Relaxed structures from a DFT study of gaseous MnOF2; name: difluorooxomanganese

They can include metastable forms and fragments. An ion may have rearranged or come apart. Learned potentials proposed many of the starting structures.

The neutral form of MnOF2 (2 F, 1 Mn and 1 O atoms, quartet), relaxed in ωB97X-D3(BJ):
4
pbc="F F F"
Mn -0.005 0.008 -0.018
O -0.334 0.713 -1.357
F -1.241 -0.068 1.188
F 1.579 -0.653 0.186

The cation of MnOF2 (2 F, 1 Mn and 1 O atoms, charge +1, triplet), relaxed in ωB97X-D3(BJ):
4
pbc="F F F"
Mn -0.008 0.008 -0.024
O -0.45 0.431 -1.435
F -1.085 0.064 1.227
F 1.542 -0.503 0.232
